Relaxed crystal structures

AgOsF6 (R-3), relaxed in r2SCAN:
{"group": "R-3", "cell": {"a": 5.225, "c": 15.438}, "sites": [["Ag", "3a", 0, 0, 0], ["Os", "3b", 0, 0, 0.5], ["F", "18f", -0.0196, 0.2839, 0.5716]]}

PtRhF6 (P-1), relaxed in r2SCAN:
{"group": "P-1", "cell": {"a": 4.895, "b": 4.964, "c": 5.337, "alpha": 65.04, "beta": 89.83, "gamma": 60.97}, "sites": [["Pt", "1a", 0, 0, 0], ["Rh", "1f", 0.5, 0, 0.5], ["F", "2i", 0.0896, 0.1651, 0.2525], ["F", "2i", 0.2475, 0.1703, 0.7502], ["F", "2i", 0.4337, 0.4656, 0.2641]]}

PdIrF6 (R-3), relaxed in r2SCAN:
{"group": "R-3", "cell": {"a": 5.051, "c": 14.309}, "sites": [["Pd", "3a", 0, 0, 0], ["Ir", "3b", 0, 0, 0.5], ["F", "18f", -0.0107, 0.3057, 0.5795]]}
